Relaxed surfaces of BaGa4 (I4/mmm)

Miller indices refer to the conventional cell with roughly a = 4.6 Å, c = 10.8 Å. A slab's termination, or an adsorbate's site, needn't be the most stable one. Unless it was free, the lattice is the bulk crystal's, which may come from another functional.

A (112) slab (6 Ba and 24 Ga atoms), relaxed in r2SCAN+rVV10:
30
Lattice="6.2107 0 0 0 6.4338 0 0 0 30.899" pbc="T T F"
Ga 2.956 0 8.094
Ba 4.279 3.217 8.315
Ga 1.184 1.816 8.549
Ga 1.184 4.618 8.549
Ga 5.509 0 8.912
Ga 1.72 3.217 10.759
Ga 5.961 1.541 11.172
Ga 5.961 4.893 11.172
Ba 2.874 0 11.394
Ga 4.052 3.217 11.865
Ga 0.058 0 13.412
Ga 4.342 1.667 14.048
Ga 4.342 4.767 14.048
Ba 1.216 3.217 14.1
Ga 2.356 0 14.687
Ga 4.613 3.217 16.212
Ba 5.753 0 16.799
Ga 2.626 1.55 16.851
Ga 2.626 4.884 16.851
Ga 0.7 3.217 17.487
Ga 2.917 0 19.034
Ba 4.095 3.217 19.505
Ga 1.008 1.676 19.727
Ga 1.008 4.757 19.727
Ga 5.249 0 20.14
Ga 1.46 3.217 21.987
Ga 5.785 1.401 22.35
Ga 5.785 5.033 22.35
Ba 2.69 0 22.584
Ga 4.013 3.217 22.805

A (110) slab (10 Ba and 40 Ga atoms), relaxed in r2SCAN+rVV10:
50
Lattice="6.4338 0 0 0 10.6254 0 0 0 31.8845" pbc="T T F"
Ba 3.217 5.313 7.867
Ga 0 4.017 8.291
Ga 0 6.609 8.291
Ga 1.849 2.674 9.459
Ga 4.585 2.674 9.459
Ga 1.849 7.952 9.459
Ga 4.585 7.952 9.459
Ga 0 1.323 10.722
Ga 0 9.302 10.722
Ba 3.217 0 10.988
Ga 3.217 4.043 11.317
Ga 3.217 6.582 11.317
Ba 0 5.313 11.355
Ga 1.512 2.625 12.669
Ga 4.922 2.625 12.669
Ga 1.512 8.001 12.669
Ga 4.922 8.001 12.669
Ba 0 0 14.221
Ga 3.217 1.305 14.164
Ga 3.217 9.32 14.164
Ga 0 4.01 14.476
Ba 3.217 5.313 14.457
Ga 0 6.616 14.476
Ga 1.682 2.656 15.942
Ga 4.752 2.656 15.942
Ga 1.682 7.969 15.942
Ga 4.752 7.969 15.942
Ba 3.217 0 17.427
Ga 0 1.303 17.409
Ga 0 9.322 17.409
Ga 3.217 4.008 17.72
Ba 0 5.313 17.663
Ga 3.217 6.618 17.72
Ga 1.512 2.688 19.215
Ga 4.922 2.688 19.215
Ga 1.512 7.937 19.215
Ga 4.922 7.937 19.215
Ba 0 0 20.529
Ga 3.217 1.27 20.567
Ga 3.217 9.356 20.567
Ba 3.217 5.313 20.897
Ga 0 3.989 21.162
Ga 0 6.636 21.162
Ga 1.849 2.639 22.425
Ga 4.585 2.639 22.425
Ga 1.849 7.987 22.425
Ga 4.585 7.987 22.425
Ga 0 1.296 23.593
Ga 0 9.329 23.593
Ba 3.217 0 24.017

A (100) slab (6 Ba and 24 Ga atoms), relaxed in r2SCAN+rVV10:
30
Lattice="4.5494 0 0 0 10.6254 0 0 0 27.1734" pbc="T T F"
Ba 0 0 7.79
Ga 2.275 2.728 7.826
Ga 2.275 7.897 7.826
Ga 0 4.015 7.909
Ga 0 6.611 7.909
Ga 2.275 1.305 10.076
Ga 2.275 9.32 10.076
Ga 0 2.685 10.18
Ba 2.275 5.313 10.229
Ga 0 7.94 10.18
Ba 0 0 12.422
Ga 2.275 2.642 12.439
Ga 2.275 7.983 12.439
Ga 0 4.015 12.476
Ga 0 6.61 12.476
Ga 2.275 1.297 14.698
Ga 0 2.671 14.734
Ga 0 7.955 14.734
Ga 2.275 9.328 14.698
Ba 2.275 5.313 14.751
Ba 0 0 16.944
Ga 2.275 2.627 16.993
Ga 2.275 7.998 16.993
Ga 0 4.008 17.098
Ga 0 6.618 17.098
Ga 2.275 1.298 19.265
Ga 0 2.584 19.347
Ga 0 8.041 19.347
Ga 2.275 9.328 19.265
Ba 2.275 5.313 19.384

A (101) slab (8 Ba and 32 Ga atoms), relaxed in r2SCAN+rVV10:
40
Lattice="6.2107 0 0 -2.8783 8.4665 0 0 0 32.5286" pbc="T T F"
Ba 6.205 0.008 8.015
Ga 3.065 1.296 8.933
Ga -1.496 5.438 8.956
Ga 4.998 2.933 9.466
Ga 0.39 7.182 9.474
Ga 2.643 6.203 10.324
Ga 1.064 2.097 10.353
Ga 3.048 3.688 11.031
Ga -1.529 7.922 11.088
Ba 4.511 0.671 12.116
Ba -0.028 4.894 12.117
Ga 1.415 1.895 13.082
Ga 3.064 6.119 13.067
Ga 3.404 3.55 13.675
Ga -1.15 7.782 13.681
Ga -0.568 2.666 14.653
Ga 1.095 6.898 14.657
Ga 5.964 0.093 15.246
Ga 1.427 4.323 15.243
Ba 2.879 1.316 16.26
Ba -1.667 5.541 16.269
Ga -0.215 2.533 17.286
Ga 1.459 6.763 17.283
Ga 1.78 4.19 17.876
Ga -2.761 8.425 17.872
Ga -0.516 7.541 18.848
Ga 4.019 3.307 18.853
Ga -0.203 4.961 19.446
Ga 4.359 0.737 19.462
Ba 1.24 1.963 20.412
Ba 2.912 6.186 20.412
Ga -0.137 7.401 21.441
Ga 4.375 3.169 21.497
Ga 4.779 0.653 22.204
Ga 0.148 4.759 22.176
Ga 2.425 3.924 23.063
Ga -2.056 8.141 23.055
Ga 2.708 1.419 23.573
Ga -1.853 5.56 23.595
Ba 1.218 6.849 24.514
